Relaxed structures from a DFT study of these cases:
- N in place of one Ru atom in the top plane of the Al/Ru-terminated RuAl(110) surface
- N in place of one Ru atom 2.1 Å below the Al/Ru-terminated RuAl(110) surface
- N in place of one Ru atom 4.2 Å below the Al/Ru-terminated RuAl(110) surface

They can include metastable forms, forms that only their symmetry keeps from distorting, and reference structures, such as a clean host or a free molecule. Many lattices were held, and may come from another functional. Learned potentials proposed many of the starting structures, and made any amorphous part.

A slab (36 Al, 1 N and 35 Ru atoms), relaxed in rev-vdW-DF2 with the first 24 atoms held:
72
Lattice="8.9748 0 0 -2.9916 8.4615 0 0 0 24.1" pbc="T T F"
Ru 4.487 0 5.5
Al 1.994 0.705 5.5
Ru -0.499 1.41 5.5
Al 5.983 2.115 5.5
Ru 3.49 2.821 5.5
Al 0.997 3.526 5.5
Ru -1.496 4.231 5.5
Al 4.986 4.936 5.5
Ru 2.493 5.641 5.5
Al 0 6.346 5.5
Ru -2.493 7.051 5.5
Al 3.989 7.756 5.5
Al 0 0 7.615
Ru 6.482 0.705 7.615
Al 3.989 1.41 7.615
Ru 1.496 2.115 7.615
Al -0.997 2.821 7.615
Ru 5.485 3.526 7.615
Al 2.992 4.231 7.615
Ru 0.499 4.936 7.615
Al -1.994 5.641 7.615
Ru 4.487 6.346 7.615
Al 1.994 7.051 7.615
Ru -0.499 7.756 7.615
Al 1.992 0.704 9.707
Ru -0.499 1.417 9.725
Al 5.982 2.118 9.712
Ru 3.489 2.821 9.721
Al 0.994 3.54 9.713
Ru 7.48 4.225 9.722
Al 4.989 4.932 9.713
Ru 2.493 5.642 9.722
Al 0.001 6.331 9.716
Ru -2.493 7.049 9.723
Al 3.99 7.758 9.706
Ru 1.493 8.458 9.722
Al 0.004 0.001 11.84
Ru 6.484 0.702 11.821
Al 3.992 1.409 11.829
Ru 1.486 2.132 11.812
Ru 5.489 3.524 11.837
Al 2.985 4.241 11.836
Al 6.981 5.633 11.842
Ru 4.493 6.354 11.809
Al 1.991 7.042 11.839
Ru -0.492 7.744 11.813
Al 7.969 2.823 11.857
Ru 0.48 4.923 11.878
Al 1.996 0.708 13.838
Al 5.991 2.082 13.934
Ru 3.494 2.829 13.927
Al 4.964 4.966 13.886
Ru -2.47 7.04 13.942
Al 4.001 7.758 13.917
Ru 1.498 8.455 13.933
Ru -0.488 1.423 13.953
Al 0.993 3.513 13.968
Ru 2.472 5.64 13.972
Al -0.01 6.353 13.959
Ru 7.453 4.223 14.052
Ru 6.505 0.633 16.039
Al 4.149 1.489 16.043
Ru 1.614 1.984 15.99
Ru 5.476 3.634 15.974
Al 2.912 4.18 16.02
Ru 4.411 6.302 16.012
Al 1.944 7.057 16.047
Ru -0.46 7.936 15.983
Al 5.942 8.408 16.056
Al -0.803 2.557 16.184
N 7.388 4.188 16.223
Al -1.968 5.964 16.169

A slab (36 Al, 1 N and 35 Ru atoms), relaxed in rev-vdW-DF2 with the first 24 atoms held:
72
Lattice="8.9748 0 0 -2.9916 8.4615 0 0 0 24.1" pbc="T T F"
Ru 4.487 0 5.5
Al 1.994 0.705 5.5
Ru -0.499 1.41 5.5
Al 5.983 2.115 5.5
Ru 3.49 2.821 5.5
Al 0.997 3.526 5.5
Ru -1.496 4.231 5.5
Al 4.986 4.936 5.5
Ru 2.493 5.641 5.5
Al 0 6.346 5.5
Ru -2.493 7.051 5.5
Al 3.989 7.756 5.5
Al 0 0 7.615
Ru 6.482 0.705 7.615
Al 3.989 1.41 7.615
Ru 1.496 2.115 7.615
Al -0.997 2.821 7.615
Ru 5.485 3.526 7.615
Al 2.992 4.231 7.615
Ru 0.499 4.936 7.615
Al -1.994 5.641 7.615
Ru 4.487 6.346 7.615
Al 1.994 7.051 7.615
Ru -0.499 7.756 7.615
Ru 4.492 0.004 9.728
Al 1.993 0.711 9.709
Ru 8.473 1.406 9.722
Al 5.993 2.11 9.738
Ru 3.504 2.82 9.726
Al 1.011 3.505 9.678
Ru 7.478 4.231 9.714
Al 4.986 4.936 9.713
Ru 2.493 5.641 9.745
Al -0.001 6.363 9.692
Ru -2.495 7.056 9.718
Al 3.981 7.762 9.708
Al 0.017 0.013 11.845
Al 4.004 1.413 11.842
Ru 1.506 2.14 11.825
Al 7.958 2.794 11.829
Ru 5.48 3.541 11.841
Ru 0.496 4.904 11.76
Al 6.964 5.649 11.829
Ru 4.487 6.367 11.841
Ru -0.479 7.769 11.813
Ru 6.474 0.659 11.882
Al 3.01 4.241 11.861
Al 1.986 7.037 11.862
Al -0.104 6.278 13.743
Al 1.968 0.708 13.898
Ru -0.494 1.426 13.942
Al 5.991 2.115 13.935
Ru 3.499 2.8 13.944
Al 1.014 3.562 13.888
Ru -1.488 4.22 13.945
Al 4.947 4.958 13.931
Ru 6.463 7.061 13.972
Al 3.987 7.729 14.021
Ru 1.495 8.396 14.042
N 0.959 6.833 15.239
Ru 1.557 2.176 15.979
Ru 5.554 3.587 16.001
Ru 0.631 5.001 15.962
Al 0.003 0.071 16.105
Ru 6.534 0.799 16.063
Al -0.926 2.869 16.08
Al 3.091 4.288 16.053
Al -1.879 5.655 16.086
Ru 4.666 6.324 16.092
Ru -0.478 7.915 16.064
Al 4.075 1.519 16.164
Al 2.376 7.133 16.469

A slab (36 Al, 1 N and 35 Ru atoms), relaxed in rev-vdW-DF2 with the first 24 atoms held:
72
Lattice="8.9748 0 0 -2.9916 8.4615 0 0 0 24.1" pbc="T T F"
Ru 4.487 0 5.5
Al 1.994 0.705 5.5
Ru -0.499 1.41 5.5
Al 5.983 2.115 5.5
Ru 3.49 2.821 5.5
Al 0.997 3.526 5.5
Ru -1.496 4.231 5.5
Al 4.986 4.936 5.5
Ru 2.493 5.641 5.5
Al 0 6.346 5.5
Ru -2.493 7.051 5.5
Al 3.989 7.756 5.5
Al 0 0 7.615
Ru 6.482 0.705 7.615
Al 3.989 1.41 7.615
Ru 1.496 2.115 7.615
Al -0.997 2.821 7.615
Ru 5.485 3.526 7.615
Al 2.992 4.231 7.615
Ru 0.499 4.936 7.615
Al -1.994 5.641 7.615
Ru 4.487 6.346 7.615
Al 1.994 7.051 7.615
Ru -0.499 7.756 7.615
Al 1.978 0.705 9.706
Ru 8.468 1.423 9.739
Al 5.972 2.106 9.715
Ru 3.504 2.837 9.696
Al 1.006 3.543 9.716
Al 4.995 4.944 9.709
Ru 2.505 5.668 9.73
Al -0.019 6.319 9.712
Ru 6.474 7.066 9.737
Al 4.006 7.766 9.732
Ru 1.507 8.426 9.676
Ru 7.468 4.201 9.755
Al 3.839 1.344 11.626
Ru 1.475 2.128 11.839
Al 2.977 4.235 11.824
Ru 0.518 4.948 11.847
Al 2.014 7.065 11.845
Ru -0.476 7.735 11.833
Al 0 0.008 11.86
Al -0.989 2.825 11.892
Ru 5.486 3.533 11.883
Al -1.966 5.648 11.856
Ru 4.515 6.338 11.861
N 5.02 1.816 12.947
Al 2.051 0.709 13.922
Ru 2.578 5.68 13.941
Ru 4.551 0.068 13.959
Ru -0.377 1.425 13.993
Ru 3.563 2.846 13.967
Al 1.069 3.568 13.954
Ru -1.401 4.279 13.978
Al 5.073 4.969 14.014
Al 0.074 6.385 13.959
Ru -2.444 7.078 13.954
Al 4.061 7.813 13.968
Al 6.272 2.203 14.226
Ru 1.665 2.158 16.04
Ru -0.36 7.832 16.04
Al 0.136 0.028 16.103
Ru 6.606 0.685 16.128
Ru 5.59 3.622 16.147
Al 3.084 4.291 16.102
Ru 0.581 4.969 16.062
Al -1.874 5.727 16.097
Ru 4.581 6.394 16.065
Al 2.087 7.065 16.082
Al 4.145 1.48 16.18
Al -0.862 2.846 16.159
